Relaxed structures: Pnma TiB(001) on P63/mmc Ru(10-10)

3 cells of TiB(001) on 5 of Ru(10-10), with [1-10] along [2-423]; the film is strained by +4.3% and −1.0% in the plane and −0.6% along its normal. The learned potential PET-MAD placed the film on the substrate, for up to three pairs of terminations. DFT then relaxed up to 6 Å on each side of the interface, with the rest of the substrate held and the rest of the film rigid, and the same atoms of each slab alone.

The interface (36 B, 50 Ru and 36 Ti atoms), relaxed in r2SCAN+rVV10:
122
Lattice="-5.3983 4.2669 0 -2.6992 -8.5338 0 0 0 38.4" pbc="T T F"
Ru -5.397 -5.338 7.295
Ru -2.698 -5.338 7.295
Ru -5.397 -1.071 7.295
Ru -2.698 -1.071 7.295
Ru -5.397 3.196 7.295
Ru -6.746 -3.204 7.957
Ru -4.047 -3.204 7.957
Ru -1.348 -3.204 7.957
Ru -4.047 1.063 7.957
Ru -1.348 1.063 7.957
Ru -4.05 -5.335 9.48
Ru -6.749 -1.068 9.48
Ru -4.05 -1.068 9.48
Ru -1.35 -1.068 9.48
Ru -4.05 3.199 9.48
Ru -2.699 -7.469 10.25
Ru -5.399 -3.202 10.25
Ru -2.699 -3.202 10.25
Ru -5.399 1.065 10.25
Ru -2.699 1.065 10.25
Ru -5.399 -5.334 11.834
Ru -2.7 -5.334 11.834
Ru -5.399 -1.067 11.834
Ru -2.7 -1.067 11.834
Ru -5.399 3.2 11.834
Ru -4.048 -7.445 12.62
Ru -6.753 -3.197 12.615
Ru -4.057 -3.213 12.595
Ru -1.346 -3.205 12.601
Ru -4.04 1.08 12.604
Ru -4.051 -1.06 14.132
Ru -1.36 -1.043 14.138
Ru -6.763 -5.317 14.188
Ru -4.052 -5.335 14.219
Ru -6.745 -1.084 14.198
Ru -2.681 -3.228 14.852
Ru -5.397 1.072 14.873
Ru -2.704 1.1 14.937
Ru -2.712 -7.45 14.989
Ru -5.434 -3.221 14.951
Ru -5.367 -1.063 16.425
Ru -2.686 -1.015 16.357
Ru -5.423 3.207 16.407
Ru -5.426 -5.359 16.585
Ru -2.738 -5.354 16.592
Ru -3.942 -3.08 17.077
Ru -1.297 -3.3 17.188
Ru -6.746 -3.086 17.428
Ru -4.081 1.077 17.392
Ru -1.419 0.928 17.552
B -5.399 -6.107 18.609
B -2.608 -4.294 18.58
Ti -2.284 -1.707 18.727
Ti -4.806 3.449 18.806
Ti -4.801 -3.873 18.962
B -5.554 1.283 18.952
Ti -5.913 -1.005 19.156
Ti -3.321 -6.434 19.65
Ti -3.479 0.686 19.856
B -6.679 -3.149 19.997
B -1.3 -0.184 20.091
B -3.989 -1.7 20.198
B -7.89 -4.089 20.912
B -5.198 -2.694 20.917
Ti -5.748 -5.144 20.998
Ti -2.949 -3.678 20.951
B -2.504 -1.23 20.985
Ti -5.779 2.052 21.036
Ti -7.111 -2.145 22.107
Ti -4.469 -0.752 22.168
Ti -1.711 0.699 22.16
B -3.831 -5.509 22.254
B -3.862 1.587 22.26
B -6.569 0.214 22.351
B -5.361 -5.886 23.158
B -2.679 -4.463 23.159
Ti -4.811 -3.51 23.232
B -5.364 1.231 23.192
Ti -4.802 3.615 23.241
Ti -2.111 -2.076 23.252
Ti -3.453 -6.358 24.42
Ti -6.152 -0.669 24.42
Ti -3.453 0.754 24.42
B -6.712 -3.043 24.509
B -4.013 -1.621 24.509
B -1.314 -0.198 24.509
B -7.899 -4.082 25.419
B -5.199 -2.66 25.419
B -2.5 -1.237 25.419
Ti -5.762 -5.035 25.51
Ti -3.063 -3.613 25.51
Ti -5.762 2.076 25.51
Ti -7.104 -2.204 26.66
Ti -4.405 -0.782 26.66
Ti -1.706 0.641 26.66
B -3.851 -5.504 26.755
B -6.55 0.185 26.755
B -3.851 1.608 26.755
B -5.358 -5.9 27.66
B -2.659 -4.477 27.66
B -5.358 1.212 27.66
Ti -4.789 -3.539 27.788
Ti -2.09 -2.117 27.788
Ti -4.789 3.572 27.788
Ti -3.444 -6.386 28.884
Ti -6.143 -0.697 28.884
Ti -3.444 0.726 28.884
B -6.695 -3.074 29.052
B -3.996 -1.652 29.052
B -1.296 -0.229 29.052
B -7.896 -4.078 29.91
B -5.197 -2.656 29.91
B -2.498 -1.234 29.91
Ti -5.761 -5.069 30.151
Ti -3.062 -3.647 30.151
Ti -5.761 2.042 30.151
B -3.784 -5.654 30.986
B -6.484 0.035 30.986
B -3.784 1.457 30.986
Ti -7.128 -2.093 31.131
Ti -4.429 -0.67 31.131
Ti -1.73 0.752 31.131

The strained slab of Pnma TiB(001) alone (36 B and 36 Ti atoms), relaxed in r2SCAN+rVV10:
72
Lattice="-5.3983 4.2669 0 -2.6992 -8.5338 0 0 0 25.6" pbc="T T F"
Ti -4.787 -3.566 6.625
Ti -2.088 -2.144 6.625
Ti -4.787 3.545 6.625
B -5.432 -5.685 6.806
B -2.733 -4.263 6.806
B -5.432 1.427 6.806
Ti -3.445 -6.292 7.589
Ti -6.145 -0.603 7.589
Ti -3.446 0.819 7.589
B -6.718 -3.028 7.853
B -4.018 -1.606 7.853
B -1.319 -0.184 7.853
B -7.914 -4.044 8.703
B -5.215 -2.622 8.703
B -2.516 -1.199 8.703
Ti -5.772 -4.982 8.88
Ti -3.073 -3.56 8.88
Ti -5.773 2.129 8.88
Ti -7.128 -2.127 9.966
Ti -4.429 -0.704 9.966
Ti -1.73 0.718 9.966
B -3.855 -5.472 10.094
B -6.554 0.218 10.094
B -3.855 1.64 10.094
B -5.364 -5.867 11.017
B -2.665 -4.445 11.017
B -5.364 1.244 11.017
Ti -4.81 -3.472 11.084
Ti -2.111 -2.05 11.084
Ti -4.81 3.639 11.084
Ti -3.455 -6.328 12.254
B -6.714 -3.014 12.343
B -4.015 -1.591 12.343
Ti -6.154 -0.639 12.254
B -1.316 -0.169 12.343
Ti -3.455 0.783 12.254
Ti -5.764 -5.006 13.344
B -7.9 -4.052 13.253
Ti -3.065 -3.584 13.344
B -5.201 -2.63 13.253
B -2.502 -1.208 13.253
Ti -5.764 2.106 13.344
Ti -7.106 -2.174 14.494
Ti -4.407 -0.752 14.494
Ti -1.708 0.67 14.494
B -3.853 -5.474 14.589
B -6.552 0.215 14.589
B -3.853 1.637 14.589
B -5.36 -5.87 15.494
B -2.661 -4.448 15.494
B -5.36 1.242 15.494
Ti -4.791 -3.51 15.622
Ti -2.091 -2.088 15.622
Ti -4.791 3.602 15.622
Ti -3.446 -6.356 16.718
Ti -6.145 -0.667 16.718
Ti -3.446 0.755 16.718
B -6.697 -3.045 16.886
B -3.998 -1.622 16.886
B -1.298 -0.2 16.886
B -7.898 -4.049 17.744
B -5.199 -2.626 17.744
B -2.5 -1.204 17.744
Ti -5.763 -5.04 17.985
Ti -3.064 -3.617 17.985
Ti -5.763 2.072 17.985
B -3.786 -5.625 18.82
B -6.486 0.065 18.82
B -3.786 1.487 18.82
Ti -7.13 -2.063 18.965
Ti -4.431 -0.641 18.965
Ti -1.732 0.782 18.965

The interface (36 B, 50 Ru and 36 Ti atoms), relaxed in r2SCAN+rVV10:
122
Lattice="-5.3983 4.2669 0 -2.6992 -8.5338 0 0 0 38.4" pbc="T T F"
Ru -5.397 -5.338 7.313
Ru -2.698 -5.338 7.313
Ru -5.397 -1.071 7.313
Ru -2.698 -1.071 7.313
Ru -5.397 3.196 7.313
Ru -6.746 -3.204 7.975
Ru -4.047 -3.204 7.975
Ru -1.348 -3.204 7.975
Ru -4.047 1.063 7.975
Ru -1.348 1.063 7.975
Ru -4.05 -5.335 9.498
Ru -6.749 -1.068 9.498
Ru -4.05 -1.068 9.498
Ru -1.35 -1.068 9.498
Ru -4.05 3.199 9.498
Ru -2.699 -7.469 10.268
Ru -5.399 -3.202 10.268
Ru -2.699 -3.202 10.268
Ru -5.399 1.065 10.268
Ru -2.699 1.065 10.268
Ru -5.399 -5.334 11.852
Ru -2.7 -5.334 11.852
Ru -5.399 -1.067 11.852
Ru -2.7 -1.067 11.852
Ru -5.399 3.2 11.852
Ru -6.753 -3.208 12.624
Ru -4.053 -3.192 12.621
Ru -1.347 -3.196 12.614
Ru -4.044 1.064 12.63
Ru -1.347 1.051 12.626
Ru -6.737 -5.332 14.204
Ru -4.029 -5.34 14.157
Ru -6.745 -1.086 14.191
Ru -4.062 -1.056 14.211
Ru -1.344 -1.059 14.217
Ru -2.715 -3.167 14.901
Ru -2.678 1.049 14.925
Ru -5.399 1.088 14.922
Ru -2.686 -7.499 14.968
Ru -5.403 -3.195 14.952
Ru -2.738 -5.394 16.42
Ru -5.349 -5.334 16.399
Ru -5.45 -1.06 16.482
Ru -2.644 -1.039 16.552
Ru -5.364 3.225 16.599
Ru -1.425 -3.282 17.137
Ru -4.078 -3.035 17.247
Ru -4.009 1.005 17.209
Ru -4.03 -7.462 17.462
Ru -6.742 -3.177 17.55
Ti -5.711 -5.696 18.767
Ti -2.945 -4.537 18.784
B -2.395 -2.04 18.759
B -5.17 3.806 18.824
B -5.094 -3.476 19.032
Ti -5.558 1.49 18.955
B -3.873 -2.45 19.708
Ti -5.989 -1.445 19.7
Ti -3.288 -0.028 19.653
Ti -3.342 -7.125 19.838
B -6.622 -3.791 19.789
B -1.233 -0.91 19.782
Ti -4.667 -4.313 21.025
Ti -1.987 -2.87 20.968
Ti -4.683 2.884 21.001
B -2.512 -5.259 21.073
B -5.211 0.417 21.055
B -2.544 1.867 21.075
B -6.4 -0.606 21.939
B -3.721 0.824 21.935
B -3.718 -6.288 22
Ti -4.265 -1.532 22.039
Ti -6.976 -2.942 22.066
Ti -1.612 -0.115 22.064
Ti -5.635 -5.805 23.224
Ti -2.924 -4.386 23.222
Ti -5.628 1.302 23.211
B -5.065 -3.434 23.326
B -2.365 -2.019 23.317
B -5.072 3.673 23.321
B -6.579 -3.823 24.226
B -3.88 -2.4 24.226
B -1.181 -0.978 24.226
Ti -3.32 -7.137 24.316
Ti -6.019 -1.448 24.316
Ti -3.32 -0.026 24.316
Ti -4.67 -4.293 25.489
Ti -1.971 -2.871 25.489
Ti -4.67 2.819 25.489
B -2.531 -5.245 25.578
B -5.23 0.444 25.578
B -2.531 1.867 25.578
B -3.717 -6.28 26.475
B -6.416 -0.591 26.475
B -3.717 0.831 26.475
Ti -6.977 -2.969 26.571
Ti -4.278 -1.547 26.571
Ti -1.579 -0.125 26.571
Ti -5.627 -5.813 27.749
Ti -2.928 -4.391 27.749
Ti -5.627 1.299 27.749
B -5.061 -3.45 27.848
B -2.362 -2.027 27.848
B -5.061 3.662 27.848
Ti -3.312 -7.167 28.781
B -6.572 -3.829 28.755
B -3.873 -2.407 28.755
Ti -6.011 -1.478 28.781
B -1.174 -0.984 28.755
Ti -3.312 -0.055 28.781
Ti -4.663 -4.314 30.015
Ti -1.964 -2.892 30.015
Ti -4.663 2.797 30.015
B -2.549 -5.23 30.143
B -5.248 0.459 30.143
B -2.549 1.881 30.143
B -3.689 -6.362 30.818
B -6.388 -0.673 30.818
B -3.689 0.749 30.818
Ti -7.032 -2.8 31.091
Ti -4.333 -1.378 31.091
Ti -1.634 0.044 31.091

The strained slab of Pnma TiB(001) alone (36 B and 36 Ti atoms), relaxed in r2SCAN+rVV10:
72
Lattice="-5.3983 4.2669 0 -2.6992 -8.5338 0 0 0 25.6" pbc="T T F"
Ti -5.663 -5.643 6.569
Ti -2.964 -4.221 6.569
Ti -5.663 1.469 6.569
B -5.014 -3.551 6.908
B -2.315 -2.129 6.908
B -5.014 3.56 6.908
B -6.574 -3.845 7.622
B -3.874 -2.423 7.622
B -1.175 -1 7.622
Ti -3.304 -7.167 7.681
Ti -6.003 -1.478 7.681
Ti -3.304 -0.055 7.681
B -2.515 -5.245 8.917
Ti -4.65 -4.32 8.947
Ti -1.951 -2.898 8.947
B -5.214 0.444 8.917
B -2.515 1.866 8.917
Ti -4.65 2.791 8.947
B -3.701 -6.294 9.829
B -6.4 -0.605 9.829
B -3.701 0.818 9.829
Ti -6.967 -2.967 9.931
Ti -4.268 -1.545 9.931
Ti -1.569 -0.123 9.931
Ti -5.612 -5.821 11.121
Ti -2.913 -4.399 11.121
Ti -5.612 1.291 11.121
B -5.056 -3.441 11.225
B -2.357 -2.018 11.225
B -5.056 3.671 11.225
B -6.567 -3.827 12.124
B -3.868 -2.404 12.124
B -1.169 -0.982 12.124
Ti -3.308 -7.141 12.214
Ti -6.007 -1.452 12.214
Ti -3.308 -0.03 12.214
Ti -4.658 -4.297 13.387
Ti -1.959 -2.875 13.387
Ti -4.658 2.815 13.387
B -2.519 -5.249 13.476
B -5.218 0.44 13.476
B -2.519 1.863 13.476
B -3.705 -6.285 14.373
B -6.404 -0.595 14.373
B -3.705 0.827 14.373
Ti -6.965 -2.973 14.47
Ti -4.266 -1.551 14.47
Ti -1.566 -0.129 14.47
Ti -5.615 -5.817 15.647
Ti -2.916 -4.395 15.647
Ti -5.615 1.294 15.647
B -5.049 -3.454 15.746
B -2.349 -2.031 15.746
B -5.049 3.658 15.746
Ti -3.3 -7.171 16.679
B -6.56 -3.833 16.654
B -3.861 -2.411 16.654
Ti -5.999 -1.482 16.679
B -1.162 -0.989 16.654
Ti -3.3 -0.059 16.679
Ti -4.651 -4.318 17.913
Ti -1.952 -2.896 17.913
Ti -4.651 2.793 17.913
B -2.537 -5.234 18.042
B -5.236 0.455 18.042
B -2.537 1.877 18.042
B -3.677 -6.366 18.716
B -6.376 -0.677 18.716
B -3.677 0.745 18.716
Ti -7.02 -2.804 18.989
Ti -4.321 -1.382 18.989
Ti -1.622 0.04 18.989

The interface (36 B, 50 Ru and 36 Ti atoms), relaxed in r2SCAN+rVV10:
122
Lattice="-5.3983 4.2669 0 -2.6992 -8.5338 0 0 0 38.4" pbc="T T F"
Ru -5.397 -5.338 7.162
Ru -2.698 -5.338 7.162
Ru -5.397 -1.071 7.162
Ru -2.698 -1.071 7.162
Ru -5.397 3.196 7.162
Ru -6.746 -3.204 7.824
Ru -4.047 -3.204 7.824
Ru -1.348 -3.204 7.824
Ru -4.047 1.063 7.824
Ru -1.348 1.063 7.824
Ru -4.05 -5.335 9.348
Ru -6.749 -1.068 9.348
Ru -4.05 -1.068 9.348
Ru -1.35 -1.068 9.348
Ru -4.05 3.199 9.348
Ru -2.699 -7.469 10.117
Ru -5.399 -3.202 10.117
Ru -2.699 -3.202 10.117
Ru -5.399 1.065 10.117
Ru -2.699 1.065 10.117
Ru -5.399 -5.334 11.702
Ru -2.7 -5.334 11.702
Ru -5.399 -1.067 11.702
Ru -2.7 -1.067 11.702
Ru -5.399 3.2 11.702
Ru -6.752 -3.196 12.469
Ru -4.046 -3.202 12.475
Ru -1.353 -3.201 12.475
Ru -4.042 1.06 12.455
Ru -1.353 1.066 12.469
Ru -6.716 -5.333 14.008
Ru -6.745 -1.08 14.039
Ru -4.062 -1.071 14.034
Ru -1.363 -1.051 14.031
Ru -4.058 -5.34 14.06
Ru -5.418 1.082 14.73
Ru -2.696 -7.473 14.802
Ru -5.396 -3.211 14.815
Ru -2.717 -3.177 14.79
Ru -2.698 1.06 14.8
Ru -2.703 -5.321 16.302
Ru -5.429 -1.043 16.323
Ru -5.369 3.184 16.287
Ru -5.408 -5.353 16.386
Ru -2.775 -1.037 16.406
Ru -6.788 -3.271 17.142
Ru -1.383 -3.115 17.067
Ru -4.131 1.101 17.089
Ru -3.999 -7.49 17.188
Ru -4.003 -3.237 17.179
B -1.221 -1.146 17.936
B -5.441 -2.102 18.161
B -4.019 -1.222 18.354
Ti -3.599 -5.374 18.776
Ti -6.064 -0.132 18.968
B -2.78 -7.418 19.095
B -6.738 -2.437 19.143
Ti -3.2 0.863 19.121
B -1.158 -0.074 19.22
Ti -4.476 3.332 19.161
Ti -2.032 -1.994 19.86
Ti -4.723 -3.159 20.027
B -5.256 -5.581 20.337
B -2.571 -4.153 20.394
B -5.219 1.447 20.365
B -3.749 1.95 21.148
B -3.796 -5.119 21.173
Ti -7.103 -1.872 21.219
Ti -4.317 -0.505 21.231
B -6.459 0.515 21.193
Ti -1.513 0.987 21.194
Ti -5.695 2.475 22.347
Ti -5.741 -4.652 22.36
Ti -2.998 -3.205 22.393
B -5.151 -2.304 22.471
B -2.417 -0.872 22.505
B -7.847 -3.681 22.591
B -6.643 -2.668 23.408
B -3.949 -1.249 23.39
B -1.257 0.168 23.406
Ti -3.4 -5.977 23.48
Ti -6.08 -0.298 23.483
Ti -3.389 1.13 23.462
Ti -7.434 -4.57 24.646
Ti -4.734 -3.148 24.646
Ti -2.035 -1.725 24.646
B -5.294 -5.522 24.735
B -2.595 -4.1 24.735
B -5.294 1.59 24.735
B -3.782 -5.138 25.645
B -6.481 0.551 25.645
B -3.782 1.973 25.645
Ti -7.044 -1.825 25.737
Ti -4.344 -0.403 25.737
Ti -1.645 1.019 25.737
Ti -5.69 -4.678 26.89
Ti -2.991 -3.256 26.89
Ti -5.69 2.433 26.89
B -7.826 -3.726 26.978
B -5.127 -2.304 26.978
B -2.428 -0.881 26.978
B -6.638 -2.686 27.879
B -3.939 -1.264 27.879
B -1.24 0.158 27.879
Ti -3.372 -6.022 28.017
Ti -6.071 -0.332 28.017
Ti -3.372 1.09 28.017
B -5.287 -5.551 29.228
Ti -7.443 -4.575 29.163
B -2.587 -4.128 29.228
Ti -4.744 -3.152 29.163
Ti -2.044 -1.73 29.163
B -5.287 1.561 29.228
B -3.786 -5.14 30.17
B -6.485 0.549 30.17
B -3.786 1.971 30.17
Ti -7.031 -1.801 30.251
Ti -4.332 -0.379 30.251
Ti -1.633 1.043 30.251
Ti -5.718 -4.698 31.273
Ti -3.018 -3.276 31.273
Ti -5.718 2.413 31.273

The strained slab of Pnma TiB(001) alone (36 B and 36 Ti atoms), relaxed in r2SCAN+rVV10:
72
Lattice="-5.3983 4.2669 0 -2.6992 -8.5338 0 0 0 25.92" pbc="T T F"
B -5.412 -1.897 6.603
B -6.85 -2.476 6.943
B -5.661 2.329 6.888
Ti -3.615 -5.406 6.99
Ti -6.202 0.1 7.04
B -1.05 -0.281 7.072
Ti -3.48 1.156 7.113
B -2.951 -7.365 7.186
B -4.16 -1.088 7.165
Ti -7.255 -4.696 8.155
Ti -2.145 -1.783 8.156
Ti -4.736 -3.17 8.253
B -5.242 -5.573 8.438
B -2.607 -4.071 8.462
B -5.294 1.623 8.461
Ti -7.08 -1.838 9.243
Ti -1.569 0.977 9.195
B -3.775 -5.112 9.284
Ti -4.367 -0.369 9.341
B -6.496 0.569 9.292
B -3.746 1.947 9.291
Ti -5.692 -4.636 10.522
Ti -3.021 -3.209 10.533
Ti -5.701 2.468 10.521
B -7.833 -3.715 10.56
B -5.157 -2.265 10.565
B -2.439 -0.859 10.563
B -6.659 -2.658 11.467
B -3.959 -1.233 11.494
B -1.252 0.181 11.45
Ti -3.39 -5.99 11.558
Ti -6.098 -0.29 11.575
Ti -3.378 1.124 11.581
Ti -7.443 -4.553 12.742
Ti -4.744 -3.131 12.742
Ti -2.045 -1.709 12.742
B -5.304 -5.505 12.831
B -2.605 -4.083 12.831
B -5.304 1.606 12.831
B -3.792 -5.122 13.741
B -6.491 0.567 13.741
B -3.792 1.99 13.741
Ti -7.053 -1.809 13.832
Ti -4.354 -0.386 13.832
Ti -1.655 1.036 13.832
Ti -5.7 -4.662 14.986
Ti -3 -3.24 14.986
Ti -5.699 2.45 14.986
B -7.836 -3.709 15.073
B -5.137 -2.287 15.073
B -2.438 -0.865 15.073
B -6.648 -2.67 15.974
B -3.949 -1.247 15.974
B -1.25 0.175 15.974
Ti -3.381 -6.005 16.112
Ti -6.08 -0.316 16.112
Ti -3.381 1.106 16.112
B -5.297 -5.534 17.324
Ti -7.453 -4.558 17.259
B -2.597 -4.112 17.324
Ti -4.753 -3.136 17.259
Ti -2.054 -1.713 17.259
B -5.297 1.577 17.324
B -3.796 -5.124 18.266
Ti -7.041 -1.785 18.347
Ti -4.342 -0.363 18.347
B -6.495 0.566 18.266
Ti -1.642 1.06 18.347
B -3.796 1.988 18.266
Ti -5.727 -4.682 19.369
Ti -3.028 -3.26 19.369
Ti -5.727 2.43 19.369
